Relaxed structures from a DFT study of Si2H6 adsorbed on bare Si(100), with buckled dimers (p(2×2))

They can include metastable forms and reference structures, such as a clean host or a free molecule. Learned potentials proposed many of the starting structures, and made any amorphous part.

A slab (H22Si58), relaxed in r2SCAN+rVV10 with the first 32 atoms held:
80
Lattice="10.8715 0 0 0 10.8715 0 0 0 30" pbc="T T F"
H 0.814 0.797 5.007
H 6.227 0.815 5
H 1.92 1.904 5.007
H 7.338 1.927 5
H 3.515 3.532 5.007
H 8.969 3.509 5
H 4.622 4.638 5.007
H 10.08 4.62 5
H 6.25 6.233 5.007
H 0.791 6.251 5
H 7.356 7.339 5.007
H 1.903 7.362 5
H 3.533 8.945 5
H 8.951 8.968 5.007
H 4.644 10.056 5
H 10.057 10.074 5.007
Si 0 0 5.929
Si 5.436 0 5.929
Si 2.718 2.718 5.929
Si 8.154 2.718 5.929
Si 0 5.436 5.929
Si 5.436 5.436 5.929
Si 2.718 8.154 5.929
Si 8.154 8.154 5.929
Si 4.077 1.359 7.287
Si 9.513 1.359 7.287
Si 1.359 4.077 7.287
Si 6.795 4.077 7.287
Si 4.077 6.795 7.287
Si 9.513 6.795 7.287
Si 1.359 9.513 7.287
Si 6.795 9.513 7.287
Si 8.141 0.01 8.644
Si 5.48 2.673 8.645
Si 10.824 2.766 8.639
Si 2.71 5.447 8.646
Si 8.165 5.424 8.642
Si 0.047 8.109 8.643
Si 5.391 8.199 8.642
Si 2.727 10.863 8.645
Si 1.333 1.384 9.897
Si 4.096 4.053 9.909
Si 6.773 6.812 9.897
Si 9.533 9.492 9.9
Si 6.815 1.337 10.101
Si 9.491 4.098 10.099
Si 1.383 6.776 10.101
Si 4.057 9.534 10.098
Si 10.866 0.003 11.218
Si 2.716 2.714 11.228
Si 5.439 5.436 11.232
Si 8.158 8.142 11.22
Si 8.16 2.711 11.506
Si 0.01 5.429 11.503
Si 2.719 8.161 11.51
Si 5.436 10.869 11.509
Si 4.057 1.504 12.745
Si 6.807 9.357 12.744
Si 1.205 9.543 12.731
Si 9.678 1.37 12.765
Si 1.348 3.911 12.766
Si 6.651 4.067 12.76
Si 4.227 6.796 12.761
Si 9.53 6.942 12.755
Si 3.404 4.735 13.477
Si 7.479 6.119 13.488
Si 8.865 10.181 13.476
Si 2.058 0.659 13.653
Si 4.972 3.163 14.191
Si 5.908 7.695 14.196
Si 10.44 8.613 14.193
Si 0.417 2.302 14.275
H 3.115 8.815 15.164
H 6.188 0.114 15.293
H 2.542 0.289 15.333
Si 3.259 9.981 16.06
Si 5.433 10.707 16.538
H 6.099 9.642 17.327
H 2.414 9.813 17.268
H 5.317 1.069 17.356

A slab (H22Si58), relaxed in r2SCAN+rVV10 with the first 32 atoms held:
80
Lattice="10.8715 0 0 0 10.8715 0 0 0 30" pbc="T T F"
H 0.814 0.797 5.007
H 6.227 0.815 5
H 1.92 1.904 5.007
H 7.338 1.927 5
H 3.515 3.532 5.007
H 8.969 3.509 5
H 4.622 4.638 5.007
H 10.08 4.62 5
H 6.25 6.233 5.007
H 0.791 6.251 5
H 7.356 7.339 5.007
H 1.903 7.362 5
H 3.533 8.945 5
H 8.951 8.968 5.007
H 4.644 10.056 5
H 10.057 10.074 5.007
Si 0 0 5.929
Si 5.436 0 5.929
Si 2.718 2.718 5.929
Si 8.154 2.718 5.929
Si 0 5.436 5.929
Si 5.436 5.436 5.929
Si 2.718 8.154 5.929
Si 8.154 8.154 5.929
Si 4.077 1.359 7.287
Si 9.513 1.359 7.287
Si 1.359 4.077 7.287
Si 6.795 4.077 7.287
Si 4.077 6.795 7.287
Si 9.513 6.795 7.287
Si 1.359 9.513 7.287
Si 6.795 9.513 7.287
Si 8.139 0.012 8.643
Si 5.48 2.672 8.642
Si 10.826 2.764 8.64
Si 2.709 5.444 8.645
Si 8.164 5.426 8.645
Si 0.046 8.111 8.642
Si 5.392 8.2 8.643
Si 2.729 10.861 8.646
Si 1.334 1.38 9.901
Si 4.096 4.05 9.906
Si 6.772 6.816 9.905
Si 9.528 9.491 9.898
Si 6.812 1.339 10.1
Si 9.493 4.097 10.096
Si 1.383 6.777 10.094
Si 4.061 9.534 10.101
Si 2.723 2.705 11.229
Si 5.436 5.433 11.229
Si 8.159 8.15 11.232
Si 10.863 10.867 11.217
Si 5.439 0 11.515
Si 8.155 2.715 11.502
Si 0.006 5.435 11.495
Si 2.723 8.154 11.503
Si 1.37 3.936 12.745
Si 1.198 9.52 12.72
Si 9.665 1.365 12.758
Si 4.065 1.506 12.759
Si 6.651 4.074 12.759
Si 4.233 6.801 12.762
Si 9.531 6.941 12.759
Si 6.813 9.371 12.764
Si 3.425 4.738 13.485
Si 7.471 6.131 13.492
Si 8.876 10.176 13.502
Si 2.069 0.628 13.645
Si 0.44 2.298 14.206
Si 4.991 3.161 14.205
Si 5.9 7.706 14.206
Si 10.459 8.589 14.21
H 2.425 10.781 15.194
H 9.837 0.396 16.046
H 2.828 1.893 16.532
Si 2.16 0.575 16.595
Si 10.763 0.622 17.179
H 2.989 10.509 17.403
H 10.513 1.938 17.818
H 10.548 10.417 18.184

A slab (H22Si58), relaxed in r2SCAN+rVV10 with the first 32 atoms held:
80
Lattice="10.8715 0 0 0 10.8715 0 0 0 30" pbc="T T F"
H 0.814 0.797 5.007
H 6.227 0.815 5
H 1.92 1.904 5.007
H 7.338 1.927 5
H 3.515 3.532 5.007
H 8.969 3.509 5
H 4.622 4.638 5.007
H 10.08 4.62 5
H 6.25 6.233 5.007
H 0.791 6.251 5
H 7.356 7.339 5.007
H 1.903 7.362 5
H 3.533 8.945 5
H 8.951 8.968 5.007
H 4.644 10.056 5
H 10.057 10.074 5.007
Si 0 0 5.929
Si 5.436 0 5.929
Si 2.718 2.718 5.929
Si 8.154 2.718 5.929
Si 0 5.436 5.929
Si 5.436 5.436 5.929
Si 2.718 8.154 5.929
Si 8.154 8.154 5.929
Si 4.077 1.359 7.287
Si 9.513 1.359 7.287
Si 1.359 4.077 7.287
Si 6.795 4.077 7.287
Si 4.077 6.795 7.287
Si 9.513 6.795 7.287
Si 1.359 9.513 7.287
Si 6.795 9.513 7.287
Si 8.142 0.011 8.642
Si 5.483 2.67 8.64
Si 10.827 2.764 8.644
Si 2.709 5.445 8.644
Si 8.167 5.426 8.644
Si 0.045 8.108 8.642
Si 5.391 8.199 8.644
Si 2.727 10.864 8.647
Si 1.339 1.386 9.908
Si 4.102 4.051 9.898
Si 6.776 6.815 9.901
Si 9.531 9.491 9.898
Si 6.816 1.337 10.099
Si 9.491 4.096 10.102
Si 1.38 6.774 10.096
Si 4.057 9.536 10.1
Si 10.863 0.002 11.221
Si 2.72 2.723 11.234
Si 5.443 5.432 11.216
Si 8.151 8.157 11.229
Si 5.43 0.008 11.509
Si 8.146 2.72 11.509
Si 0.003 5.436 11.506
Si 2.716 8.155 11.502
Si 1.372 3.93 12.749
Si 4.229 6.772 12.717
Si 1.204 9.518 12.745
Si 9.658 1.361 12.76
Si 4.086 1.524 12.772
Si 6.625 4.062 12.766
Si 9.512 6.941 12.755
Si 6.789 9.369 12.763
Si 2.025 0.706 13.476
Si 7.454 6.116 13.474
Si 8.849 10.174 13.501
Si 3.367 4.795 13.648
Si 0.454 2.275 14.196
Si 5.877 7.686 14.181
Si 10.431 8.597 14.204
Si 5.001 3.149 14.274
H 2.679 5.465 15.162
H 2.916 8.887 15.152
Si 3.192 6.014 16.529
Si 2.975 8.352 16.533
H 4.576 5.519 16.673
H 4.159 8.896 17.242
H 1.737 8.715 17.266
H 2.289 5.301 17.467

A slab (H22Si58), relaxed in r2SCAN+rVV10 with the first 32 atoms held:
80
Lattice="10.8715 0 0 0 10.8715 0 0 0 30" pbc="T T F"
H 0.814 0.797 5.007
H 6.227 0.815 5
H 1.92 1.904 5.007
H 7.338 1.927 5
H 3.515 3.532 5.007
H 8.969 3.509 5
H 4.622 4.638 5.007
H 10.08 4.62 5
H 6.25 6.233 5.007
H 0.791 6.251 5
H 7.356 7.339 5.007
H 1.903 7.362 5
H 3.533 8.945 5
H 8.951 8.968 5.007
H 4.644 10.056 5
H 10.057 10.074 5.007
Si 0 0 5.929
Si 5.436 0 5.929
Si 2.718 2.718 5.929
Si 8.154 2.718 5.929
Si 0 5.436 5.929
Si 5.436 5.436 5.929
Si 2.718 8.154 5.929
Si 8.154 8.154 5.929
Si 4.077 1.359 7.287
Si 9.513 1.359 7.287
Si 1.359 4.077 7.287
Si 6.795 4.077 7.287
Si 4.077 6.795 7.287
Si 9.513 6.795 7.287
Si 1.359 9.513 7.287
Si 6.795 9.513 7.287
Si 8.143 0.013 8.646
Si 5.478 2.679 8.644
Si 10.826 2.764 8.643
Si 2.705 5.446 8.646
Si 8.173 5.417 8.641
Si 0.039 8.112 8.644
Si 5.393 8.197 8.637
Si 2.726 10.864 8.646
Si 1.335 1.383 9.906
Si 4.095 4.06 9.911
Si 6.779 6.81 9.886
Si 9.529 9.495 9.911
Si 6.82 1.35 10.096
Si 9.497 4.092 10.107
Si 1.368 6.769 10.096
Si 4.059 9.53 10.091
Si 0.002 0.001 11.237
Si 2.717 2.716 11.237
Si 5.469 5.415 11.211
Si 8.173 8.121 11.211
Si 5.434 0.009 11.489
Si 8.153 2.721 11.521
Si 10.869 5.437 11.521
Si 2.709 8.155 11.488
Si 4.185 6.74 12.702
Si 6.849 9.405 12.704
Si 9.671 1.366 12.776
Si 4.081 1.501 12.763
Si 1.352 3.919 12.776
Si 6.674 4.128 12.754
Si 9.461 6.916 12.754
Si 1.217 9.508 12.763
Si 2.027 0.691 13.501
Si 3.428 4.682 13.496
Si 8.908 10.161 13.496
Si 7.689 5.901 13.949
Si 5.987 7.601 13.961
Si 0.456 2.261 14.23
Si 5.03 3.152 14.183
Si 10.438 8.559 14.184
H 4.197 9.357 15.853
Si 5.246 8.32 16.056
H 9.319 4.336 16.164
Si 8.241 5.36 16.157
H 4.662 7.187 16.819
H 6.366 8.914 16.83
H 7.05 4.821 16.862
H 8.715 6.573 16.873
